Relaxed structures from a DFT study of interstitial H in amorphous In-Zn oxide (In:Zn = 2:1)

They can include metastable forms and reference structures, such as a clean host or a free molecule. Learned potentials proposed many of the starting structures, and made any amorphous part.

A periodic cell (HIn48O96Zn24, charge +1), relaxed in HSE06:
169
Lattice="13.0111 0 0 0 13.0111 0 0 0 13.0111" pbc="T T T"
O 4.917 6.221 0.131
In 12.128 8.11 0.148
O 8.21 6.498 0.209
In 1.904 9.653 0.274
O 7.88 2.802 0.425
Zn 1.661 6.366 0.359
O 5.616 8.941 0.38
O 4.172 3.568 0.475
In 11.933 4.051 0.607
O 11.034 2.001 0.774
In 2.072 3.087 0.907
In 2.072 12.838 0.86
O 12.745 6.037 0.953
O 6.665 11.395 1.008
Zn 5.985 2.942 1.088
O 2.767 7.98 1.195
In 6.477 7.124 1.305
O 10.715 11.157 1.262
O 0.096 12.628 1.34
Zn 6.648 0.236 1.387
O 9.952 4.54 1.383
Zn 5.019 10.468 1.449
O 3.12 11.132 1.388
O 0.317 9.428 1.586
In 9.303 9.537 1.553
O 10.74 8.056 1.668
O 2.232 5.063 1.831
O 6.359 4.967 1.923
In 9.287 2.5 1.959
In 9.518 6.448 1.982
O 2.503 1.438 2.086
In 4.261 5.189 2.056
O 0.222 3.251 2.163
H 4.003 7.679 2.174
O 8.322 0.645 2.478
In 12.33 1.353 2.48
Zn 9.608 12.274 2.487
O 7.996 7.842 2.611
O 5.878 1.614 2.688
In 12.382 10.974 2.706
Zn 0.432 5.274 2.765
O 4.709 7.283 2.765
Zn 1.475 8.326 2.781
O 8.933 10.585 3.288
O 5.086 10.36 3.383
Zn 2.976 11.223 3.385
In 3.979 1.849 3.452
O 11.263 12.626 3.455
O 10.661 2.271 3.616
O 8.226 3.399 3.711
Zn 6.597 4.524 3.761
O 4.574 3.955 3.874
O 0.779 6.927 3.883
In 7.055 10.506 3.923
O 1.013 11.703 3.94
O 9.93 6.163 4.03
O 2.542 9.384 4.01
In 7.382 1.48 4.326
O 12.113 9.32 4.266
O 3.686 12.9 4.284
O 12.235 4.811 4.4
In 10.198 4.089 4.549
In 4.534 8.663 4.499
O 12.944 1.425 4.641
Zn 8.201 7.383 4.647
In 11.734 7.14 4.662
O 2.511 2.37 4.882
In 0.613 3.386 5.149
O 6.81 8.785 5.139
O 6.743 12.236 5.091
In 10.882 0.689 5.152
O 6.98 5.841 5.171
In 1.686 0.415 5.262
In 1.006 10.191 5.39
Zn 10.704 9.807 5.563
O 8.884 1.028 5.747
In 1.866 6.769 5.718
O 3.932 7.188 5.784
O 6.336 2.548 5.859
In 3.866 3.777 5.919
O 9.854 8.024 5.933
In 4.663 11.998 5.88
O 1.985 4.775 6.051
O 10.03 11.454 6.201
O 4.597 9.986 6.288
O 2.416 11.678 6.296
O 9.494 3.744 6.473
In 7.464 4.286 6.526
Zn 5.678 6.589 6.641
O 12.724 6.903 6.562
O 1.674 8.656 6.614
In 8.186 12.244 6.681
O 12.393 10.192 6.825
O 12.614 3.442 6.984
Zn 6.37 9.383 6.969
O 11.214 0.673 7.213
O 1.318 0.956 7.314
O 5.107 4.839 7.258
O 3.927 2.353 7.438
O 5.447 12.845 7.583
Zn 0.005 8.546 7.675
In 3.44 8.734 7.694
In 12.592 5.262 7.787
O 7.654 6.063 7.821
In 9.413 7.133 7.754
In 5.846 1.897 7.897
In 9.427 2.091 7.863
O 7.355 10.693 7.923
In 11.403 11.676 7.888
O 5.41 8.066 8.04
In 12.645 1.8 8.243
In 2.061 12.204 8.254
O 7.495 3.177 8.419
O 8.329 0.343 8.468
O 10.74 5.776 8.483
O 2.647 6.846 8.56
Zn 2.726 2.107 8.838
Zn 3.916 5.33 8.754
O 2.588 10.26 8.982
O 0.14 12.017 9.093
In 6.341 12.14 9.315
O 10.906 2.317 9.366
O 9.501 8.375 9.422
Zn 8.42 9.974 9.416
O 10.304 11.028 9.497
In 7.155 4.962 9.56
O 13.008 8.638 9.568
O 0.953 2.368 9.746
O 2.85 0.335 9.809
O 0.129 5.528 9.833
O 5.865 1.144 9.997
O 3.409 3.806 10.022
Zn 5.44 7.834 9.987
O 5.351 5.888 10.076
Zn 9.297 12.57 10.142
In 1.696 7.31 10.342
Zn 11.079 9.153 10.372
In 0.519 10.501 10.421
In 11.003 5.629 10.501
Zn 3.573 10.383 10.648
O 7.762 11.441 10.639
In 1.434 4.136 10.742
O 8.781 5.677 10.693
O 6.979 8.727 10.671
O 3.669 8.435 10.877
Zn 1.094 0.815 10.999
O 5.07 11.5 10.996
O 9.096 1.036 11.332
O 6.705 3.877 11.35
In 4.306 0.485 11.365
In 7.224 1.827 11.502
In 10.971 1.901 11.493
In 8.662 7.693 11.459
O 12.309 0.323 11.578
O 10.865 7.412 11.595
In 4.551 4.728 11.685
O 2.466 5.748 11.678
O 10.711 4.03 11.81
O 1.997 11.052 11.793
O 12.044 10.114 11.868
O 0.982 8.049 12.174
In 6.826 10.332 12.164
O 2.537 1.093 12.347
O 0.623 3.4 12.469
In 8.565 4.556 12.537
Zn 4.134 7.867 12.634
O 8.66 9.403 12.669
O 5.767 1.087 12.81
Zn 11.81 11.893 12.797

A periodic cell (HIn48O96Zn24, charge +1), relaxed in r2SCAN:
169
Lattice="13.0111 0 0 0 13.0111 0 0 0 13.0111" pbc="T T T"
In 12.139 8.108 0.143
O 4.952 6.295 0.176
In 1.929 9.613 0.244
Zn 1.671 6.341 0.31
O 8.208 6.538 0.273
O 7.911 2.738 0.419
O 5.667 8.982 0.484
O 4.145 3.616 0.561
In 11.93 4.038 0.628
O 11.05 1.965 0.777
In 2.066 12.801 0.804
In 2.08 3.064 0.918
O 12.741 6.034 0.94
O 6.724 11.441 1.029
Zn 5.963 2.947 1.054
O 2.725 7.915 1.189
O 10.688 11.181 1.233
O 0.079 12.606 1.289
Zn 6.631 0.276 1.397
O 9.943 4.516 1.422
O 3.158 11.119 1.367
In 6.486 7.154 1.456
Zn 5.062 10.55 1.482
O 0.328 9.41 1.554
In 9.298 9.546 1.579
O 10.782 8.087 1.701
O 6.391 4.859 1.778
O 2.204 5.082 1.831
In 9.307 2.429 1.97
In 9.567 6.465 1.982
O 2.471 1.389 2.131
In 4.247 5.288 2.079
O 0.24 3.239 2.19
O 8.298 0.599 2.52
In 12.366 1.321 2.479
Zn 9.606 12.268 2.49
O 8.075 7.935 2.644
In 12.37 10.956 2.642
O 5.874 1.639 2.715
Zn 1.516 8.265 2.734
Zn 0.433 5.287 2.763
O 5.048 7.036 3.13
Zn 2.938 11.277 3.332
O 5.143 10.428 3.416
O 9.023 10.58 3.381
O 11.274 12.612 3.449
In 3.978 1.894 3.46
O 10.707 2.255 3.636
Zn 6.728 4.358 3.553
O 8.271 3.258 3.711
O 4.607 4.072 3.936
O 0.77 6.943 3.889
O 2.499 9.444 3.931
O 0.999 11.734 3.884
O 9.947 6.158 4.023
In 7.123 10.451 4.003
O 12.101 9.352 4.221
O 3.677 12.899 4.276
In 7.333 1.414 4.384
O 12.241 4.817 4.386
In 4.436 8.714 4.374
O 12.979 1.411 4.645
In 10.188 4.081 4.563
In 11.732 7.149 4.652
Zn 8.294 7.408 4.655
O 7.204 5.731 4.886
O 2.589 2.349 4.999
In 10.855 0.67 5.149
In 0.599 3.378 5.136
Zn 5.32 6.153 5.054
O 6.734 12.246 5.128
In 1.693 0.371 5.216
O 6.899 8.741 5.208
In 0.924 10.184 5.311
Zn 10.653 9.846 5.464
O 3.833 7.217 5.699
O 8.863 1.039 5.805
In 1.8 6.757 5.771
In 4.667 11.948 5.848
O 6.19 2.484 5.904
O 9.925 8.032 5.911
In 3.849 3.726 6.042
O 1.931 4.742 6.144
O 4.601 9.931 6.239
O 9.996 11.468 6.166
O 2.377 11.62 6.28
O 9.402 3.805 6.465
In 7.357 4.42 6.544
O 12.71 6.891 6.572
O 1.609 8.704 6.578
In 8.163 12.205 6.727
O 5.24 5.09 6.803
O 12.339 10.19 6.789
O 12.519 3.406 6.942
Zn 6.32 9.145 7.011
O 11.191 0.652 7.213
O 1.336 0.967 7.298
Zn 12.954 8.554 7.657
In 3.349 8.904 7.67
O 5.136 12.867 7.653
In 9.35 2.139 7.826
In 12.658 5.222 7.796
In 9.474 7.137 7.751
In 5.89 1.849 7.944
O 7.71 6.11 7.86
O 7.21 10.656 7.911
In 11.36 11.651 7.881
O 4.029 2.837 7.959
Zn 4.484 6.226 8.154
In 2.004 12.128 8.234
In 12.57 1.798 8.251
O 5.217 8.156 8.252
O 7.454 3.244 8.427
O 8.155 0.399 8.451
O 10.803 5.775 8.504
O 2.645 6.947 8.452
Zn 2.57 1.866 8.578
O 2.494 10.259 9.093
O 0.086 12.023 9.082
In 6.189 12.093 9.32
O 10.836 2.342 9.355
O 9.475 8.393 9.43
Zn 8.331 9.953 9.398
O 12.953 8.626 9.545
O 10.195 11.05 9.458
In 7.199 5.028 9.595
O 0.967 2.388 9.678
H 3.949 3.325 9.699
O 2.751 0.291 9.807
O 0.215 5.496 9.839
O 5.865 1.149 10.011
O 5.298 5.885 9.99
Zn 9.212 12.581 10.105
Zn 5.363 7.897 10.182
In 1.718 7.275 10.29
Zn 11.042 9.151 10.368
In 0.497 10.483 10.421
In 11.034 5.614 10.526
O 3.619 3.247 10.624
O 7.688 11.442 10.603
O 6.965 8.732 10.731
Zn 3.539 10.453 10.738
In 1.505 4.06 10.767
O 8.81 5.692 10.756
Zn 1.06 0.797 10.968
O 3.623 8.495 11.02
O 4.992 11.599 11.066
In 4.232 0.708 11.332
O 9.075 1.007 11.323
O 6.713 3.93 11.393
O 12.284 0.322 11.53
In 7.218 1.839 11.518
In 10.94 1.902 11.496
In 8.673 7.708 11.504
O 2.538 5.689 11.605
O 10.871 7.41 11.602
O 10.711 4.019 11.834
In 4.635 4.797 11.757
O 11.996 10.116 11.847
O 1.924 11.121 11.849
O 0.978 8.011 12.118
In 6.844 10.366 12.199
O 2.451 1.167 12.36
O 0.607 3.395 12.475
In 8.536 4.57 12.614
O 8.71 9.458 12.659
O 5.718 1.161 12.842
Zn 4.152 7.959 12.791
Zn 11.783 11.903 12.761

A periodic cell (HIn48O96Zn24, charge +1), relaxed in HSE06:
169
Lattice="13.0111 0 0 0 13.0111 0 0 0 13.0111" pbc="T T T"
In 12.138 8.111 0.128
O 4.948 6.296 0.187
Zn 1.669 6.351 0.321
O 8.197 6.534 0.271
In 1.896 9.634 0.257
O 7.908 2.756 0.412
O 4.141 3.642 0.541
O 5.679 8.977 0.497
In 11.942 4.029 0.598
O 11.041 1.977 0.775
In 2.074 12.844 0.849
In 2.094 3.104 0.932
O 12.741 6.021 0.931
Zn 5.949 2.954 1.046
O 6.658 11.479 0.955
O 2.7 7.951 1.19
O 10.704 11.179 1.254
O 0.095 12.635 1.321
Zn 6.64 0.299 1.381
O 9.949 4.528 1.377
O 3.131 11.142 1.373
In 6.487 7.152 1.46
Zn 5.05 10.553 1.475
O 0.302 9.433 1.558
In 9.315 9.537 1.574
O 10.775 8.074 1.661
O 6.379 4.861 1.793
O 2.22 5.096 1.851
In 9.307 2.448 1.954
In 9.576 6.458 1.97
O 2.515 1.439 2.122
In 4.258 5.287 2.086
O 0.234 3.242 2.161
O 8.305 0.623 2.502
In 12.352 1.345 2.473
Zn 9.599 12.27 2.496
O 8.093 7.896 2.639
O 5.876 1.641 2.731
Zn 1.473 8.281 2.737
In 12.367 10.976 2.664
Zn 0.421 5.277 2.759
O 5.05 7.036 3.134
O 8.946 10.594 3.313
Zn 2.922 11.277 3.342
O 5.145 10.396 3.404
In 3.991 1.886 3.486
O 11.267 12.628 3.458
O 10.711 2.269 3.629
Zn 6.726 4.347 3.562
O 8.288 3.263 3.694
O 4.605 4.053 3.939
O 0.748 6.939 3.89
O 2.476 9.446 3.932
O 0.984 11.735 3.914
O 9.984 6.144 4.002
In 7.1 10.434 4.036
O 12.101 9.347 4.24
O 3.672 12.89 4.291
In 7.362 1.423 4.374
O 12.252 4.789 4.409
In 4.399 8.711 4.355
O 12.998 1.431 4.633
In 10.191 4.081 4.561
Zn 8.3 7.388 4.648
In 11.738 7.13 4.679
O 7.215 5.712 4.901
O 2.605 2.333 5.019
In 10.879 0.705 5.137
Zn 5.337 6.169 5.063
O 6.729 12.226 5.137
In 1.69 0.374 5.235
In 0.613 3.377 5.168
O 6.929 8.735 5.226
In 0.921 10.188 5.327
Zn 10.685 9.799 5.535
In 1.801 6.756 5.746
O 3.827 7.222 5.681
O 8.884 1.001 5.777
O 6.245 2.482 5.909
O 9.946 7.977 5.936
In 4.663 11.949 5.86
In 3.85 3.739 6.033
O 1.963 4.752 6.088
O 4.59 9.933 6.217
O 9.967 11.394 6.226
O 2.366 11.631 6.296
O 9.399 3.768 6.451
In 7.359 4.406 6.553
O 12.732 6.874 6.585
O 1.62 8.693 6.559
In 8.161 12.194 6.719
O 5.238 5.09 6.799
O 12.356 10.187 6.811
O 12.576 3.423 6.986
Zn 6.307 9.162 7.007
O 11.23 0.627 7.177
O 1.326 0.96 7.308
O 5.17 12.874 7.637
Zn 12.99 8.549 7.668
In 3.348 8.899 7.659
In 9.335 2.123 7.815
In 12.642 5.235 7.824
In 9.467 7.123 7.776
In 5.878 1.856 7.938
O 4.025 2.827 7.93
O 7.729 6.075 7.874
O 7.2 10.664 7.918
In 11.354 11.646 7.885
Zn 4.489 6.228 8.163
O 5.208 8.162 8.244
In 1.983 12.125 8.246
In 12.567 1.791 8.25
O 8.174 0.392 8.428
O 7.448 3.235 8.43
O 10.797 5.774 8.526
O 2.649 6.964 8.476
Zn 2.563 1.869 8.585
O 2.503 10.255 9.062
O 0.078 11.998 9.088
O 10.817 2.274 9.329
In 6.192 12.094 9.308
O 9.466 8.39 9.429
Zn 8.335 9.961 9.396
O 10.201 11.055 9.466
In 7.205 5.014 9.604
O 12.963 8.627 9.554
O 0.953 2.393 9.683
H 3.923 3.385 9.656
O 2.754 0.292 9.793
O 0.208 5.498 9.847
O 5.862 1.142 10.004
O 5.32 5.887 9.992
Zn 9.188 12.586 10.099
Zn 5.368 7.902 10.174
In 1.74 7.288 10.312
Zn 11.034 9.161 10.366
In 0.489 10.473 10.424
In 11.032 5.624 10.54
O 3.59 3.328 10.575
O 7.673 11.438 10.599
O 6.972 8.724 10.747
Zn 3.523 10.432 10.724
In 1.497 4.074 10.762
O 8.809 5.685 10.771
Zn 1.065 0.82 10.986
O 3.636 8.486 11.034
O 4.98 11.589 11.017
In 4.244 0.643 11.325
O 9.05 1.027 11.312
O 6.708 3.934 11.391
O 12.28 0.342 11.55
In 7.2 1.855 11.51
In 10.917 1.892 11.48
In 8.667 7.704 11.513
O 2.522 5.704 11.612
O 10.862 7.413 11.6
O 10.745 4.003 11.803
In 4.622 4.82 11.75
O 11.997 10.12 11.848
O 1.919 11.081 11.826
O 0.969 8.024 12.122
In 6.855 10.354 12.198
O 2.484 1.118 12.353
O 0.649 3.399 12.479
In 8.524 4.576 12.614
O 8.706 9.449 12.67
O 5.713 1.18 12.823
Zn 4.149 7.966 12.82
Zn 11.792 11.905 12.774

A periodic cell (HIn48O96Zn24, charge +1), relaxed in r2SCAN:
169
Lattice="13.0111 0 0 0 13.0111 0 0 0 13.0111" pbc="T T T"
O 4.922 6.24 0.151
O 8.187 6.525 0.234
In 12.105 8.114 0.151
In 1.887 9.65 0.203
O 5.63 8.962 0.35
O 7.876 2.755 0.417
Zn 1.638 6.386 0.357
O 4.152 3.558 0.519
In 11.902 4.062 0.631
O 11.014 1.993 0.776
In 2.064 3.097 0.931
O 12.719 6.043 0.949
In 2.06 12.815 0.881
Zn 5.991 2.994 1.142
O 2.713 7.959 1.127
O 6.753 11.348 1.111
O 10.679 11.174 1.227
O 3.153 11.105 1.334
O 0.06 12.618 1.283
Zn 6.654 0.209 1.423
O 9.92 4.532 1.424
In 6.452 7.163 1.379
Zn 5.041 10.441 1.447
O 0.321 9.411 1.555
In 9.272 9.551 1.57
O 10.75 8.08 1.707
O 2.203 5.078 1.842
O 6.385 4.871 1.861
In 9.257 2.498 1.986
In 9.509 6.468 1.985
O 2.422 1.419 2.141
In 4.241 5.319 2.106
O 0.204 3.265 2.207
O 8.319 0.632 2.518
In 12.311 1.338 2.456
Zn 9.612 12.278 2.488
O 8.031 7.93 2.62
In 12.36 10.939 2.65
O 5.886 1.602 2.681
Zn 1.563 8.279 2.716
Zn 0.417 5.3 2.768
O 4.996 7.119 2.921
Zn 3.046 11.12 3.334
In 3.987 1.881 3.423
O 5.083 10.351 3.386
O 9.015 10.592 3.371
O 11.281 12.612 3.441
O 10.648 2.262 3.631
Zn 6.58 4.604 3.73
O 8.185 3.402 3.762
O 1.058 11.644 3.82
O 4.568 3.969 3.879
O 0.759 6.954 3.857
In 7.078 10.504 3.876
O 9.871 6.175 4.047
O 2.567 9.321 4.006
O 12.1 9.347 4.237
O 3.709 12.866 4.193
In 7.343 1.469 4.35
O 12.201 4.836 4.402
In 4.588 8.527 4.4
O 12.942 1.395 4.616
In 10.17 4.095 4.558
In 11.703 7.169 4.635
Zn 8.2 7.4 4.646
O 2.523 2.334 4.896
In 1.696 0.337 5.025
In 0.599 3.377 5.081
O 6.857 8.798 5.142
O 6.747 12.257 5.076
In 10.861 0.664 5.157
O 6.968 5.846 5.186
In 0.997 10.154 5.331
Zn 10.668 9.864 5.489
In 1.849 6.776 5.699
O 8.869 1.074 5.795
In 4.668 11.949 5.808
O 6.228 2.521 5.877
In 3.862 3.787 5.92
O 3.927 7.179 5.854
O 9.868 8.075 5.91
O 1.967 4.766 5.996
O 10.068 11.544 6.139
O 4.601 9.945 6.238
O 2.377 11.693 6.236
O 9.488 3.773 6.504
In 7.439 4.264 6.513
O 12.7 6.913 6.543
O 1.644 8.661 6.616
Zn 5.694 6.578 6.683
In 8.192 12.242 6.673
O 12.38 10.204 6.782
O 12.643 3.413 6.965
Zn 6.368 9.368 6.95
O 11.275 0.707 7.225
O 1.416 1.031 7.19
H 2.204 1.635 7.17
O 5.098 4.803 7.307
O 3.76 2.331 7.494
Zn 12.972 8.552 7.645
In 3.455 8.71 7.638
O 5.284 12.814 7.604
In 9.391 7.153 7.723
In 12.56 5.253 7.751
O 7.621 6.071 7.813
In 5.763 1.877 7.89
In 9.407 2.101 7.878
O 7.343 10.698 7.907
In 11.435 11.695 7.863
O 5.429 8.066 8.066
In 2.202 12.206 8.221
In 12.661 1.829 8.299
O 7.448 3.158 8.414
O 8.288 0.338 8.475
O 10.703 5.769 8.458
O 2.622 6.832 8.543
Zn 3.912 5.377 8.777
O 2.623 10.259 8.958
O 0.223 12.138 8.999
Zn 2.978 2.189 9.221
In 6.325 12.14 9.297
O 10.905 2.386 9.378
O 9.501 8.388 9.407
Zn 8.389 9.961 9.416
O 12.981 8.695 9.531
O 10.321 11.049 9.466
In 7.121 4.96 9.557
O 2.878 0.325 9.835
O 1.014 2.357 9.759
O 0.094 5.535 9.816
O 5.803 1.145 10.003
Zn 5.421 7.857 10.021
O 3.423 3.854 10.096
O 5.328 5.912 10.1
Zn 9.315 12.565 10.132
In 1.669 7.329 10.319
Zn 11.078 9.152 10.357
In 0.495 10.581 10.363
In 10.964 5.62 10.488
O 6.981 8.754 10.645
Zn 3.578 10.35 10.643
O 7.767 11.455 10.627
O 8.747 5.677 10.7
In 1.377 4.165 10.781
O 3.648 8.419 10.903
Zn 1.079 0.801 11.031
O 5.083 11.452 11.022
O 9.088 1.032 11.302
In 4.308 0.405 11.448
O 6.672 3.871 11.363
O 12.281 0.31 11.518
In 7.203 1.811 11.511
In 10.953 1.92 11.511
In 8.648 7.699 11.463
O 10.847 7.42 11.585
In 4.559 4.743 11.749
O 2.434 5.754 11.688
O 1.994 11.1 11.747
O 10.675 4.045 11.836
O 12.032 10.156 11.825
O 0.921 8.059 12.118
In 6.841 10.347 12.172
O 2.526 1.101 12.365
O 0.575 3.35 12.485
In 8.505 4.564 12.569
O 8.693 9.429 12.648
Zn 4.114 7.885 12.696
O 5.778 1.011 12.84
Zn 11.775 11.903 12.765

A periodic cell (HIn48O96Zn24, charge +1), relaxed in HSE06:
169
Lattice="13.0111 0 0 0 13.0111 0 0 0 13.0111" pbc="T T T"
In 12.103 8.106 0.141
O 4.923 6.24 0.157
O 8.181 6.516 0.237
In 1.857 9.66 0.213
O 7.879 2.774 0.412
Zn 1.636 6.388 0.364
O 5.649 8.957 0.366
O 4.135 3.583 0.497
In 11.913 4.048 0.605
O 11.006 1.999 0.772
In 2.071 3.132 0.949
O 12.716 6.028 0.943
In 2.066 12.846 0.931
O 6.681 11.409 1
Zn 5.973 2.997 1.126
O 2.689 7.982 1.125
O 3.123 11.119 1.338
O 10.688 11.169 1.252
O 0.071 12.643 1.317
Zn 6.652 0.245 1.398
O 9.931 4.539 1.393
In 6.454 7.155 1.386
Zn 5.037 10.46 1.428
O 0.3 9.427 1.56
In 9.28 9.54 1.557
O 10.737 8.07 1.667
O 6.36 4.865 1.876
O 2.212 5.09 1.863
In 9.26 2.513 1.972
In 9.522 6.458 1.979
O 2.469 1.462 2.132
In 4.245 5.321 2.11
O 0.196 3.259 2.175
O 8.321 0.655 2.502
In 12.296 1.355 2.458
Zn 9.6 12.28 2.493
O 8.049 7.883 2.621
O 5.885 1.608 2.698
Zn 1.533 8.292 2.722
In 12.357 10.952 2.67
Zn 0.404 5.288 2.769
O 4.992 7.118 2.916
O 8.932 10.601 3.298
Zn 3.046 11.119 3.34
O 5.09 10.334 3.364
O 11.271 12.62 3.448
In 3.997 1.876 3.451
O 10.649 2.266 3.624
O 8.207 3.406 3.747
Zn 6.576 4.58 3.739
O 1.045 11.645 3.847
O 4.559 3.956 3.895
O 0.741 6.951 3.865
In 7.052 10.49 3.929
O 9.924 6.162 4.033
O 2.556 9.326 4.003
O 3.704 12.862 4.213
In 7.371 1.484 4.339
O 12.098 9.339 4.253
O 12.222 4.798 4.42
In 4.567 8.529 4.376
O 12.952 1.404 4.612
In 10.185 4.09 4.556
Zn 8.203 7.382 4.64
In 11.715 7.162 4.661
O 2.525 2.319 4.914
In 1.691 0.335 5.043
In 0.609 3.367 5.124
O 6.856 8.781 5.148
O 6.744 12.238 5.095
In 10.875 0.674 5.15
O 6.987 5.825 5.194
In 1.002 10.159 5.342
Zn 10.698 9.828 5.553
In 1.846 6.772 5.684
O 8.887 1.045 5.769
O 3.913 7.194 5.828
In 4.662 11.959 5.827
O 6.279 2.519 5.881
In 3.855 3.789 5.924
O 9.874 8.037 5.935
O 1.983 4.773 5.969
O 4.599 9.953 6.205
O 10.058 11.506 6.166
O 2.367 11.707 6.252
O 9.49 3.742 6.489
In 7.453 4.263 6.528
O 12.71 6.902 6.559
O 1.651 8.651 6.596
Zn 5.679 6.571 6.652
In 8.199 12.235 6.669
O 12.396 10.204 6.796
Zn 6.353 9.376 6.947
O 12.684 3.431 7.008
O 11.314 0.691 7.199
O 1.422 1.034 7.205
H 2.209 1.627 7.174
O 5.081 4.815 7.289
O 3.782 2.344 7.496
In 3.46 8.711 7.611
O 5.311 12.827 7.592
In 9.389 7.138 7.745
Zn 13.008 8.556 7.66
In 12.552 5.264 7.776
O 7.641 6.047 7.827
In 5.773 1.879 7.88
In 9.402 2.092 7.866
O 7.333 10.705 7.901
In 11.437 11.695 7.861
O 5.421 8.059 8.044
In 2.192 12.197 8.24
In 12.659 1.829 8.304
O 8.305 0.342 8.447
O 7.447 3.161 8.416
O 10.702 5.765 8.477
O 2.629 6.857 8.566
Zn 3.915 5.387 8.777
O 2.694 10.263 8.905
O 0.224 12.113 9.005
Zn 2.969 2.2 9.213
In 6.313 12.137 9.29
O 10.889 2.323 9.363
O 9.492 8.386 9.404
Zn 8.383 9.959 9.405
O 13.001 8.713 9.544
O 10.332 11.056 9.46
In 7.132 4.956 9.566
O 2.893 0.336 9.818
O 1.002 2.363 9.766
O 0.082 5.525 9.825
O 5.818 1.138 9.991
Zn 5.419 7.85 10.005
O 3.407 3.87 10.1
O 5.341 5.9 10.098
Zn 9.289 12.565 10.115
In 1.706 7.356 10.344
Zn 11.07 9.146 10.356
In 0.447 10.594 10.39
In 10.964 5.626 10.5
Zn 3.566 10.342 10.627
O 7.752 11.443 10.605
O 8.75 5.676 10.714
O 6.982 8.738 10.651
In 1.377 4.179 10.776
O 3.662 8.417 10.922
O 5.074 11.459 10.991
Zn 1.073 0.836 11.06
O 9.064 1.035 11.296
In 4.315 0.397 11.432
O 6.679 3.877 11.359
O 12.271 0.322 11.539
In 7.192 1.828 11.501
In 10.924 1.905 11.502
In 8.639 7.695 11.475
O 10.839 7.419 11.582
In 4.548 4.765 11.746
O 2.427 5.767 11.686
O 1.98 11.044 11.719
O 10.696 4.029 11.813
O 12.008 10.158 11.838
O 0.908 8.063 12.124
In 6.836 10.341 12.154
O 2.539 1.034 12.366
O 0.617 3.362 12.486
In 8.506 4.569 12.568
Zn 4.121 7.897 12.727
O 8.675 9.422 12.654
O 5.759 1.07 12.819
Zn 11.774 11.909 12.79
